Relaxed structures: Pbam PbZrO3(100) on Pnma SrZrO3(001)

1 cell of PbZrO3(100) on 2 of SrZrO3(001), with [001] along [010]; the film is strained by +0.1% and −1.3% in the plane and +0.8% along its normal. The learned potential PET-MAD placed the film on the substrate, for up to three pairs of terminations. DFT then relaxed up to 6 Å on each side of the interface, with the rest of the substrate held and the rest of the film rigid, and the same atoms of each slab alone.

The interface (168 O, 28 Pb, 28 Sr and 56 Zr atoms), relaxed in r2SCAN+rVV10:
280
Lattice="0 8.203 0 -11.6516 0 0 0 0 56" pbc="T T F"
O -7.798 0.058 6.884
O -1.972 0.058 6.884
O -9.795 3.995 7.008
O -3.969 3.995 7.008
O -11.533 6.17 7.56
O -5.707 6.17 7.56
Sr -8.857 6.202 7.842
Sr -3.032 6.202 7.842
Sr -8.7 2.092 7.934
Sr -2.874 2.092 7.934
Zr -6.155 8.143 7.909
Zr -0.329 8.143 7.909
Zr -11.448 4.144 7.998
Zr -5.622 4.144 7.998
O -5.961 2.047 8.122
O -0.136 2.047 8.122
O -7.567 4.371 9.084
O -1.741 4.371 9.084
O -10.204 8.005 9.348
O -4.378 8.005 9.348
O -7.256 7.757 9.474
O -1.43 7.757 9.474
O -10.532 4.295 9.744
O -4.706 4.295 9.744
O -8.798 2.05 10.439
O -2.972 2.05 10.439
Sr -11.504 2.05 10.833
Sr -5.678 2.05 10.833
Zr -8.694 4.105 10.825
Zr -2.868 4.105 10.825
Sr -5.908 6.191 10.839
Sr -0.083 6.191 10.839
Zr -8.762 8.201 10.838
Zr -2.936 8.201 10.838
O -8.745 6.142 11.259
O -2.919 6.142 11.259
O -7.064 0.313 12.069
O -1.238 0.313 12.069
O -7.064 3.789 12.069
O -1.238 3.789 12.069
O -9.977 0.313 12.505
O -4.151 0.313 12.505
O -9.977 3.789 12.505
O -4.151 3.789 12.505
O -11.544 6.152 13.312
O -5.718 6.152 13.312
Zr -5.826 0 13.733
Zr 0 0 13.733
Sr -8.561 2.051 13.697
Sr -2.735 2.051 13.697
Zr -5.826 4.102 13.733
Zr 0 4.102 13.733
Sr -8.917 6.152 13.768
Sr -3.091 6.152 13.768
O -5.933 2.051 14.153
O -0.107 2.051 14.153
O -7.5 4.414 14.96
O -1.675 4.414 14.96
O -7.5 7.89 14.96
O -1.675 7.89 14.96
O -10.413 4.414 15.396
O -4.588 4.414 15.396
O -10.413 7.89 15.396
O -4.588 7.89 15.396
O -8.846 2.051 16.203
O -3.02 2.051 16.203
Zr -8.739 0 16.624
Zr -2.913 0 16.624
Zr -8.739 4.102 16.624
Zr -2.913 4.102 16.624
Sr -6.004 6.152 16.588
Sr -0.178 6.152 16.588
Sr -11.474 2.051 16.659
Sr -5.648 2.051 16.659
O -8.631 6.152 17.044
O -2.806 6.152 17.044
O -7.064 0.313 17.851
O -1.238 0.313 17.851
O -7.064 3.789 17.851
O -1.238 3.789 17.851
O -9.977 0.313 18.287
O -4.151 0.313 18.287
O -9.977 3.789 18.287
O -4.151 3.789 18.287
O -11.544 6.152 19.094
O -5.718 6.152 19.094
Zr -5.826 0 19.515
Zr 0 0 19.515
Sr -8.561 2.051 19.479
Sr -2.735 2.051 19.479
Zr -5.826 4.102 19.515
Zr 0 4.102 19.515
Sr -8.917 6.152 19.55
Sr -3.091 6.152 19.55
O -5.933 2.051 19.935
O -0.107 2.051 19.935
O -7.5 4.414 20.742
O -1.675 4.414 20.742
O -7.5 7.89 20.742
O -1.675 7.89 20.742
O -4.523 7.847 21.06
O -10.366 7.993 21.107
O -10.42 4.215 21.214
O -4.6 4.359 21.205
O -2.942 2.049 22
O -8.398 2.063 22.158
Sr -0.038 2.064 22.338
Zr -8.725 0.001 22.384
Zr -2.926 0.009 22.395
Zr -8.726 4.114 22.446
Zr -2.939 4.1 22.436
Sr -5.844 6.198 22.419
Sr -0.125 6.152 22.362
Sr -5.743 2.147 22.494
O -8.988 6.163 22.668
O -2.845 6.134 22.759
O -1.107 3.976 23.499
O -6.987 4.247 23.639
O -1.348 0.095 23.725
O -10.226 0.64 23.717
O -4.477 0.043 23.754
O -7.332 7.982 23.979
O -4.157 3.954 24.107
O -9.879 3.864 24.245
O -11.527 6.222 24.994
Zr -11.469 0.142 25.146
Zr -0.174 4.082 25.224
Sr -8.853 6.146 25.153
Sr -2.83 6.195 25.27
Sr -8.684 2.018 25.387
O -6.287 2.024 25.371
Zr -5.795 4.057 25.364
Zr -5.659 8.175 25.358
O -5.241 6.135 25.679
O -0.283 2.051 25.776
O -9.809 8.174 26.23
O -1.653 4.499 26.396
O -7.417 4.763 26.47
O -4.329 0.777 26.681
Sr -2.561 2.461 27.183
O -6.716 7.836 27.233
O -5.093 3.633 27.311
Zr -5.852 1.783 27.792
O -7.828 2.07 27.934
Zr -6.331 5.914 27.886
Pb -9.067 0.043 28.342
Pb -9.496 3.865 28.348
O -7.827 5.774 29.151
O -10.348 1.811 29.267
O -4.926 6.115 29.268
O -2.133 1.696 29.407
O -10.69 5.648 29.459
O -5.178 1.619 29.62
O -1.901 6.032 29.67
Pb -0.952 8.093 30.259
O -9.027 3.803 30.575
Pb -0.631 4.452 30.563
Zr -3.602 5.96 30.767
Zr -3.518 1.87 30.859
Zr -9.317 5.976 30.927
O -9.062 7.997 30.975
Zr -9.457 1.818 31.078
Pb -6.589 3.906 31.142
O -3.768 3.903 31.096
O -3.09 7.989 31.199
Pb -6.415 8.058 31.261
O -7.649 1.964 32.094
O -7.749 5.666 32.229
O -10.827 5.866 32.316
O -4.946 1.407 32.428
O -4.957 6.3 32.383
O -10.797 1.758 32.461
O -2.13 5.603 32.503
O -2.197 2.085 32.555
O -6.139 3.864 33.567
Pb -3.453 3.91 33.554
Pb -3.552 7.994 33.578
O -6.818 7.976 33.726
Zr -0.614 1.822 33.825
Zr -0.617 5.929 33.822
Zr -6.442 1.822 33.917
Zr -6.441 5.929 33.921
O -0.991 7.974 34.02
Pb -9.312 3.869 34.113
O -0.273 3.875 34.168
Pb -9.387 7.982 34.158
O -8.04 2.079 35.172
O -8.032 5.658 35.177
O -10.814 1.431 35.349
O -4.996 1.649 35.355
O -4.99 6.097 35.354
O -10.822 6.314 35.356
O -1.952 2.086 35.528
O -1.95 5.671 35.528
O -9.717 3.872 36.534
Pb -0.598 7.973 36.547
Pb -0.673 3.884 36.588
O -8.996 7.976 36.679
Zr -3.544 1.815 36.785
Zr -3.543 5.923 36.789
Zr -9.369 1.819 36.882
Zr -9.369 5.926 36.879
O -3.168 7.974 36.983
Pb -6.496 3.881 37.078
O -3.893 3.87 37.134
Pb -6.424 7.967 37.119
O -7.777 2.087 38.139
O -7.773 5.674 38.137
O -4.989 1.433 38.319
O -10.822 1.645 38.313
O -10.814 6.094 38.317
O -4.997 6.319 38.312
O -2.211 2.074 38.494
O -2.205 5.657 38.489
O -6.099 3.877 39.496
Pb -3.56 7.98 39.509
Pb -3.484 3.861 39.553
Zr -0.617 5.929 39.747
O -6.818 7.976 39.651
Zr -6.442 1.822 39.842
Zr -0.614 1.822 39.751
Zr -6.441 5.929 39.846
O -0.991 7.974 39.945
Pb -9.312 3.869 40.038
O -0.273 3.875 40.093
Pb -9.387 7.982 40.083
O -8.04 2.079 41.097
O -8.032 5.658 41.102
O -10.814 1.431 41.275
O -4.996 1.649 41.28
O -4.99 6.097 41.279
O -10.822 6.314 41.281
O -1.952 2.086 41.453
O -1.95 5.671 41.454
O -9.717 3.872 42.46
Pb -0.673 3.884 42.514
Pb -0.598 7.973 42.472
O -8.996 7.976 42.604
Zr -3.544 1.815 42.711
Zr -3.543 5.923 42.714
Zr -9.369 1.819 42.807
Zr -9.369 5.926 42.804
O -3.168 7.974 42.908
Pb -6.496 3.881 43.004
Pb -6.424 7.967 43.044
O -3.893 3.87 43.059
O -7.735 2.062 43.978
O -7.837 5.613 44.1
O -4.99 1.423 44.208
O -10.883 6.046 44.186
O -5.013 6.322 44.192
O -10.751 1.596 44.349
O -2.209 2.002 44.425
O -2.262 5.702 44.457
O -6.064 3.885 45.328
Pb -3.52 3.877 45.441
Pb -3.621 7.949 45.368
O -6.786 8.001 45.535
Zr -0.585 5.951 45.628
Zr -0.615 1.804 45.707
Zr -6.455 1.873 45.747
Zr -6.533 5.946 45.798
O -1.002 7.934 45.95
O -0.586 3.851 46.051
Pb -9.289 0.212 46.211
Pb -9.249 4.068 46.211
O -8.136 2.065 46.8
O -7.947 5.558 47.06
O -4.942 6.006 47.119
O -4.979 1.763 47.17
O -10.964 1.393 47.303
O -11.087 5.989 47.364
O -2.004 1.897 47.512
O -2.065 5.737 47.539
Pb -0.581 4.122 48.294
Pb -0.495 7.938 48.283
Zr -3.634 1.816 48.524
Zr -3.704 5.907 48.549
O -3.635 3.857 49.121
O -3.547 7.957 49.078

The strained slab of Pbam PbZrO3(100) alone (84 O, 28 Pb and 28 Zr atoms), relaxed in r2SCAN+rVV10:
140
Lattice="0 8.203 0 -11.6516 0 0 0 0 35.84" pbc="T T F"
O -6.41 7.968 7.081
O -6.319 3.863 7.245
Zr -6.238 1.789 7.707
Zr -6.352 5.942 7.734
Pb -9.312 0.044 7.939
Pb -9.511 3.845 7.955
O -7.878 1.678 8.718
O -8.014 5.974 8.693
O -10.515 1.891 8.835
O -10.739 5.421 9.007
O -4.997 1.652 9.133
O -5.086 6.092 9.157
O -1.934 1.891 9.304
O -1.976 5.864 9.298
Pb -0.95 8.139 9.792
Pb -0.737 4.194 10.082
O -9.045 3.819 10.247
O -9.3 7.953 10.189
Zr -3.476 1.901 10.513
Zr -9.409 5.918 10.54
Zr -3.542 5.945 10.508
Zr -9.438 1.819 10.603
Pb -6.597 3.867 10.804
O -3.041 7.998 10.821
O -3.843 3.905 10.853
Pb -6.425 8.015 10.913
O -7.741 1.89 11.78
O -7.761 5.777 11.779
O -4.986 1.399 12.041
O -10.823 1.692 12.008
O -10.818 5.951 11.974
O -4.973 6.363 12.068
O -2.193 5.609 12.216
O -2.249 2.108 12.287
O -6.215 3.87 13.166
Pb -3.552 8.021 13.235
Pb -3.458 3.898 13.266
O -6.815 7.974 13.357
Zr -6.438 1.821 13.548
Zr -0.611 1.821 13.456
Zr -0.613 5.928 13.453
Zr -6.438 5.928 13.552
Pb -9.309 3.868 13.744
O -0.988 7.973 13.651
O -0.269 3.874 13.799
Pb -9.384 7.981 13.789
O -8.037 2.078 14.803
O -8.029 5.656 14.808
O -10.81 1.43 14.98
O -4.992 1.648 14.986
O -4.986 6.096 14.985
O -10.819 6.312 14.987
O -1.948 2.085 15.159
O -1.947 5.67 15.159
O -9.713 3.87 16.166
Pb -0.67 3.883 16.219
Pb -0.594 7.972 16.178
O -8.992 7.974 16.31
Zr -3.54 1.814 16.417
Zr -3.539 5.922 16.42
Zr -9.365 1.818 16.513
Zr -9.366 5.925 16.51
O -3.165 7.973 16.614
Pb -6.492 3.88 16.71
O -3.89 3.869 16.765
Pb -6.42 7.966 16.75
O -7.774 2.086 17.77
O -7.769 5.673 17.768
O -4.986 1.432 17.95
O -10.818 1.643 17.944
O -10.81 6.093 17.948
O -4.994 6.317 17.944
O -2.208 2.072 18.126
O -2.202 5.655 18.12
O -6.096 3.876 19.127
Pb -3.557 7.979 19.14
Pb -3.48 3.86 19.184
O -6.815 7.974 19.282
Zr -0.611 1.821 19.382
Zr -0.613 5.928 19.378
Zr -6.438 1.821 19.473
Zr -6.438 5.928 19.478
O -0.988 7.973 19.577
Pb -9.309 3.868 19.67
O -0.269 3.874 19.724
Pb -9.384 7.981 19.714
O -8.037 2.078 20.728
O -8.029 5.656 20.733
O -10.81 1.43 20.906
O -4.992 1.648 20.911
O -4.986 6.096 20.91
O -10.819 6.312 20.912
O -1.948 2.085 21.085
O -1.947 5.67 21.085
O -9.713 3.87 22.091
Pb -0.67 3.883 22.145
Pb -0.594 7.972 22.103
O -8.992 7.974 22.236
Zr -3.54 1.814 22.342
Zr -3.539 5.922 22.345
Zr -9.365 1.818 22.438
Zr -9.366 5.925 22.436
O -3.165 7.973 22.54
Pb -6.492 3.88 22.635
O -3.89 3.869 22.691
Pb -6.42 7.966 22.675
O -7.731 2.061 23.609
O -7.834 5.612 23.731
O -4.986 1.421 23.839
O -10.88 6.045 23.817
O -5.009 6.32 23.823
O -10.747 1.595 23.981
O -2.205 2 24.056
O -2.259 5.701 24.088
O -6.061 3.884 24.96
Pb -3.618 7.948 24.999
Pb -3.516 3.876 25.072
O -6.782 7.999 25.166
Zr -0.612 1.803 25.338
Zr -0.581 5.949 25.259
Zr -6.452 1.871 25.378
Zr -6.53 5.944 25.429
O -0.998 7.933 25.581
O -0.583 3.85 25.682
Pb -9.286 0.211 25.842
Pb -9.246 4.066 25.842
O -8.132 2.064 26.431
O -7.943 5.556 26.691
O -4.938 6.005 26.75
O -4.975 1.762 26.801
O -10.96 1.392 26.934
O -11.084 5.987 26.996
O -2.001 1.895 27.143
O -2.061 5.736 27.171
Pb -0.578 4.121 27.926
Pb -0.491 7.937 27.914
Zr -3.63 1.815 28.155
Zr -3.701 5.906 28.18
O -3.544 7.956 28.709
O -3.632 3.856 28.752

The interface (168 O, 28 Pb, 28 Sr and 56 Zr atoms), relaxed in r2SCAN+rVV10:
280
Lattice="0 8.203 0 -11.6516 0 0 0 0 56" pbc="T T F"
O -9.732 0.054 6.886
O -3.907 0.054 6.886
O -9.732 4.051 6.885
O -3.906 4.051 6.885
O -6.043 6.154 7.389
O -0.218 6.154 7.389
Sr -8.597 6.155 7.597
Sr -2.771 6.155 7.597
Sr -8.569 2.054 7.76
O -6.005 2.052 7.834
Sr -2.743 2.054 7.76
O -0.179 2.052 7.834
Zr -11.409 4.15 7.828
Zr -5.583 4.15 7.828
Zr -11.409 8.158 7.828
Zr -5.584 8.158 7.828
O -7.525 4.293 8.981
O -1.699 4.293 8.981
O -7.524 8.012 8.982
O -1.698 8.012 8.982
O -10.53 4.355 9.582
O -4.704 4.355 9.582
O -10.528 7.947 9.579
O -4.703 7.947 9.579
O -8.913 2.052 10.253
O -3.087 2.052 10.253
Zr -8.702 0.008 10.653
Zr -2.876 0.008 10.653
Sr -11.468 2.052 10.714
Sr -5.642 2.052 10.714
Zr -8.701 4.094 10.653
Zr -2.876 4.094 10.653
Sr -6.022 6.154 10.686
Sr -0.196 6.154 10.686
O -8.619 6.153 11.062
O -2.793 6.153 11.062
O -7.064 0.313 11.905
O -1.238 0.313 11.905
O -7.064 3.789 11.905
O -1.238 3.789 11.905
O -9.977 0.313 12.341
O -4.151 0.313 12.341
O -9.977 3.789 12.341
O -4.151 3.789 12.341
O -11.544 6.152 13.148
O -5.718 6.152 13.148
Sr -8.561 2.051 13.533
Sr -2.735 2.051 13.533
Zr -5.826 0 13.569
Zr 0 0 13.569
Zr -5.826 4.102 13.569
Zr 0 4.102 13.569
Sr -8.917 6.152 13.604
Sr -3.091 6.152 13.604
O -5.933 2.051 13.989
O -0.107 2.051 13.989
O -7.5 4.414 14.796
O -1.675 4.414 14.796
O -7.5 7.89 14.796
O -1.675 7.89 14.796
O -10.413 4.414 15.232
O -4.588 4.414 15.232
O -10.413 7.89 15.232
O -4.588 7.89 15.232
O -8.846 2.051 16.039
O -3.02 2.051 16.039
Sr -6.004 6.152 16.424
Sr -0.178 6.152 16.424
Zr -8.739 0 16.46
Zr -2.913 0 16.46
Sr -11.474 2.051 16.495
Sr -5.648 2.051 16.495
Zr -8.739 4.102 16.46
Zr -2.913 4.102 16.46
O -8.631 6.152 16.88
O -2.806 6.152 16.88
O -7.064 0.313 17.687
O -1.238 0.313 17.687
O -7.064 3.789 17.687
O -1.238 3.789 17.687
O -9.977 0.313 18.123
O -4.151 0.313 18.123
O -9.977 3.789 18.123
O -4.151 3.789 18.123
O -11.544 6.152 18.93
O -5.718 6.152 18.93
Sr -8.561 2.051 19.315
Sr -2.735 2.051 19.315
Zr -5.826 0 19.351
Zr 0 0 19.351
Zr -5.826 4.102 19.351
Zr 0 4.102 19.351
Sr -8.917 6.152 19.386
Sr -3.091 6.152 19.386
O -5.933 2.051 19.771
O -0.107 2.051 19.771
O -7.5 4.414 20.578
O -1.675 4.414 20.578
O -7.5 7.89 20.578
O -1.675 7.89 20.578
O -10.39 4.431 20.986
O -4.555 4.43 21.013
O -10.39 7.874 20.987
O -4.555 7.875 21.013
O -8.902 2.051 21.831
O -3.049 2.051 21.936
Sr -11.448 2.051 22.211
Sr -5.628 2.05 22.225
Zr -8.765 0.004 22.259
Zr -8.765 4.097 22.259
Zr -2.933 4.138 22.264
Sr -6.012 6.152 22.252
Sr -0.04 6.152 22.282
Zr -2.933 8.167 22.264
O -8.552 6.152 22.655
O -2.583 6.152 22.669
O -6.953 0.245 23.285
O -6.953 3.857 23.285
O -1.176 0.378 23.468
O -1.176 3.724 23.466
O -10.092 0.019 23.839
O -10.092 4.083 23.838
O -4.138 0.048 23.946
O -4.138 4.054 23.946
O -5.898 6.153 24.969
Zr -6.165 0.086 25.06
Zr -0.091 0.084 25.079
Sr -2.99 2.051 25.076
Zr -6.165 4.017 25.059
Zr -0.092 4.018 25.078
Sr -3.124 6.153 25.124
O -11.484 6.153 25.188
Sr -8.863 6.153 25.189
O -5.528 2.051 25.369
O -11.287 2.052 25.69
O -7.769 0.038 26.137
O -7.771 4.065 26.135
O -1.852 4.121 26.115
O -1.851 8.185 26.117
Sr -9.125 2.056 27.285
O -3.107 2.051 27.574
O -3.029 6.153 27.657
Zr -2.606 4.141 28.031
Zr -2.608 8.165 28.032
Pb -5.438 2.053 28.25
Pb -5.885 6.152 28.293
O -4.405 0.098 28.956
O -4.398 4.002 28.963
O -9.863 0.603 29.33
O -9.854 3.507 29.337
O -1.246 4.152 29.388
O -1.252 8.151 29.393
O -7.006 4.64 29.559
O -7.011 7.655 29.565
Zr -11.242 0.016 30.617
O -5.597 2.05 30.599
Zr -11.243 4.085 30.619
Pb -8.617 2.047 30.68
Pb -8.301 6.14 30.712
O -4.992 6.152 30.727
O -10.968 6.152 30.803
Zr -5.492 4.129 30.896
Zr -5.497 8.173 30.893
Pb -2.554 2.051 31.082
O -0.086 2.05 31.14
Pb -2.565 6.153 31.176
O -3.769 0.158 32.043
O -3.771 3.941 32.048
O -9.809 0.358 32.27
O -9.813 3.742 32.273
O -6.827 4.333 32.402
O -0.982 4.444 32.36
O -0.982 7.86 32.361
O -6.821 7.977 32.409
Pb -11.306 2.049 33.419
Pb -11.4 6.152 33.435
O -2.24 2.05 33.453
O -2.917 6.152 33.623
Zr -8.367 4.105 33.719
Zr -8.365 8.201 33.722
Zr -2.54 4.105 33.818
Zr -2.541 8.201 33.814
O -8.742 6.151 33.917
Pb -5.411 2.045 34.011
O -8.023 2.051 34.065
Pb -5.486 6.158 34.055
O -4.139 0.255 35.069
O -4.131 3.833 35.074
O -6.913 7.811 35.247
O -1.089 4.274 35.251
O -6.921 4.49 35.253
O -1.095 8.028 35.252
O -9.703 0.262 35.425
O -9.701 3.847 35.426
O -5.816 2.047 36.432
Pb -8.348 6.149 36.444
Pb -8.424 2.061 36.485
O -5.095 6.152 36.576
Zr -11.293 4.099 36.686
Zr -11.294 8.194 36.683
Zr -5.468 4.102 36.776
Zr -5.468 8.198 36.779
O -10.919 6.15 36.88
O -11.644 2.046 37.031
Pb -2.595 2.057 36.976
Pb -2.523 6.143 37.016
O -3.876 0.263 38.036
O -3.872 3.85 38.034
O -6.913 4.27 38.215
O -1.096 4.495 38.21
O -1.088 7.812 38.216
O -6.92 8.024 38.21
O -9.962 0.25 38.392
O -9.956 3.833 38.387
Pb -11.234 2.037 39.45
O -2.198 2.053 39.393
Pb -11.311 6.156 39.406
O -2.917 6.152 39.548
Zr -8.367 4.105 39.644
Zr -8.365 8.201 39.648
Zr -2.54 4.105 39.744
Zr -2.541 8.201 39.739
O -8.742 6.151 39.843
Pb -5.411 2.045 39.936
O -8.023 2.051 39.99
Pb -5.486 6.158 39.98
O -4.139 0.255 40.994
O -4.131 3.833 41
O -1.089 4.274 41.176
O -6.921 4.49 41.178
O -6.913 7.811 41.172
O -1.095 8.028 41.177
O -9.703 0.262 41.351
O -9.701 3.847 41.351
O -5.816 2.047 42.357
Pb -8.424 2.061 42.411
Pb -8.348 6.149 42.369
O -5.095 6.152 42.502
Zr -11.293 4.099 42.611
Zr -11.294 8.194 42.608
Zr -5.468 4.102 42.702
Zr -5.468 8.198 42.704
O -10.919 6.15 42.806
Pb -2.595 2.057 42.901
Pb -2.523 6.143 42.942
O -11.644 2.046 42.957
O -3.834 0.238 43.875
O -3.936 3.789 43.997
O -6.982 4.222 44.083
O -1.112 4.498 44.089
O -1.089 7.802 44.105
O -6.85 7.975 44.247
O -9.959 0.178 44.322
O -10.012 3.878 44.354
O -2.163 2.061 45.225
Pb -11.27 2.053 45.338
Pb -11.372 6.125 45.265
O -2.885 6.177 45.432
Zr -8.335 4.127 45.526
Zr -2.554 0.049 45.644
Zr -8.366 8.183 45.604
Zr -2.632 4.122 45.695
O -8.752 6.11 45.847
O -8.337 2.027 45.948
Pb -5.348 2.244 46.108
Pb -5.388 6.591 46.108
O -4.235 0.241 46.697
O -4.046 3.734 46.957
O -1.041 4.182 47.016
O -1.077 8.142 47.067
O -7.063 7.772 47.2
O -7.186 4.165 47.262
O -9.755 0.073 47.409
O -9.815 3.913 47.437
Pb -8.332 2.299 48.192
Pb -8.245 6.114 48.18
Zr -11.455 4.084 48.446
Zr -11.384 8.195 48.421
O -11.386 2.033 49.018
O -11.298 6.133 48.976
